Relaxed structures: LaScO3/AgTa0.5Sb0.5O3 on KTa0.75Sb0.25O3(001)

Each layer is strained to the substrate's lattice, and an alloy is one ordered cell. In a superlattice, the layers' middles were held while the interfaces relaxed.

Bulk AgTa0.5Sb0.5O3, strained in its (001) plane, started from a⁻a⁻c⁺ tilts (AgTa0.5Sb0.5O3), relaxed in r2SCAN:
{"group": "P2_1/c", "cell": {"a": 5.634, "b": 5.634, "c": 9.557, "beta": 126.07}, "sites": [["Ag", "4e", 0.245, 0.5001, 0.2486], ["O", "4e", 0.214, 0.7499, 0.9641], ["O", "4e", 0.2143, 0.2498, 0.9641], ["O", "4e", 0.3224, 0.5001, 0.7507], ["Sb", "2d", 0.5, 0, 0.5], ["Ta", "2a", 0, 0, 0]]}

Bulk AgTa0.5Sb0.5O3, strained in its (001) plane, started from a⁻a⁻c⁻ tilts (AgTa0.5Sb0.5O3), relaxed in r2SCAN:
{"group": "P-1", "cell": {"a": 5.539, "b": 5.542, "c": 5.557, "alpha": 91.75, "beta": 118.98, "gamma": 118.89}, "sites": [["Ag", "2i", 0.4963, 0.2454, 0.7482], ["O", "2i", 0.017, 0.223, 0.7231], ["O", "2i", 0.0706, 0.3215, 0.2506], ["O", "2i", 0.4999, 0.7936, 0.7769], ["Sb", "1g", 0, 0.5, 0.5], ["Ta", "1a", 0, 0, 0]]}

A superlattice of the two layers (11 Ag, 13 La, 72 O, 5 Sb, 13 Sc and 6 Ta atoms), relaxed in r2SCAN:
120
Lattice="5.634 0 0 0 5.634 0 0.0204 0 47.9554" pbc="T T T"
Sc 2.824 2.815 0.01
Ta 5.619 5.606 0.028
O 4.041 1.062 0.104
O 4.544 3.958 0.096
O 0.454 0.03 1.917
Ag 5.628 2.794 1.91
Ag 2.866 5.626 1.939
O 2.377 2.832 1.984
O 4.302 1.469 3.545
O 4.21 4.292 3.541
Ta 2.808 2.832 3.84
Sb 0.013 0.016 3.873
O 1.465 1.371 4.165
O 1.381 4.215 4.164
O 5.224 0.015 5.791
Ag 0.015 2.821 5.808
O 3.237 2.831 5.809
Ag 2.808 5.63 5.791
O 1.415 1.409 7.448
O 1.417 4.227 7.448
Ta 0.007 0 7.725
Sb 2.824 2.817 7.725
O 4.232 1.407 8.003
O 4.234 4.225 8.003
Ag 5.623 2.817 9.646
O 0.413 0 9.662
Ag 2.847 0 9.667
O 2.422 2.817 9.651
O 4.236 1.408 11.31
O 4.238 4.224 11.31
Sb 0.011 0 11.588
Ta 2.828 2.817 11.588
O 1.418 1.41 11.865
O 1.42 4.226 11.865
Ag 2.81 0 13.508
O 5.243 0 13.513
Ag 0.033 2.817 13.53
O 3.234 2.817 13.525
O 1.459 1.363 15.157
O 1.381 4.187 15.184
Sb 2.831 2.811 15.444
Ta 0.014 5.63 15.439
O 4.285 1.449 15.722
O 4.2 4.264 15.727
Ag 2.845 5.625 17.342
O 0.417 0.027 17.395
Ag 0.015 2.781 17.352
O 2.416 2.779 17.358
O 4.365 4.081 18.974
O 4.094 1.215 19.111
Ta 2.871 2.84 19.308
Sb 0.024 5.611 19.313
O 1.595 4.349 19.6
O 1.375 1.44 19.665
O 3.232 2.791 21.19
O 5.248 5.439 21.208
La 2.792 0.191 21.449
Ag 5.636 2.889 21.529
O 1.252 1.604 22.931
O 1.82 4.581 23.098
Sc 2.83 2.822 23.344
Sc 0.059 5.585 23.332
O 3.996 1.127 23.621
O 4.47 4.007 23.842
O 0.527 0.155 25.371
La 5.608 2.595 25.362
O 2.323 2.916 25.377
La 2.904 5.419 25.358
O 4.003 1.149 27.006
O 4.518 3.953 27.007
Sc 2.85 2.812 27.42
Sc 0.024 5.631 27.418
O 1.696 4.484 27.83
O 1.185 1.661 27.852
La 2.78 0.214 29.46
O 3.373 2.667 29.476
La 0.082 3.031 29.459
O 5.126 5.482 29.473
O 1.173 1.668 31.091
O 1.685 4.485 31.091
Sc 0.02 0 31.518
Sc 2.837 2.817 31.518
O 3.99 1.149 31.944
O 4.502 3.966 31.944
O 0.552 0.149 33.572
La 5.594 2.602 33.572
O 2.306 2.966 33.572
La 2.898 5.419 33.572
O 3.99 1.149 35.2
O 4.502 3.966 35.2
Sc 0.02 0 35.627
Sc 2.837 2.817 35.627
O 1.173 1.668 36.054
O 1.685 4.485 36.054
La 2.777 0.215 37.682
O 3.369 2.668 37.682
La 0.081 3.032 37.682
O 5.123 5.485 37.682
O 1.168 1.666 39.318
O 1.689 4.483 39.316
Sc 2.84 2.809 39.728
Sc 0.016 5.626 39.726
O 3.988 1.139 40.163
O 4.504 3.956 40.165
O 0.541 0.129 41.782
La 5.601 2.583 41.782
O 2.313 2.95 41.778
La 2.891 5.399 41.78
O 3.973 1.097 43.442
O 4.524 3.917 43.457
Sc 2.825 2.787 43.83
Sc 0.035 5.604 43.818
O 1.158 1.646 44.219
O 1.696 4.47 44.22
La 2.797 0.169 45.863
O 3.307 2.654 45.869
La 0.038 2.968 45.865
O 5.198 5.5 45.912
O 1.232 1.446 47.43
O 1.536 4.366 47.412
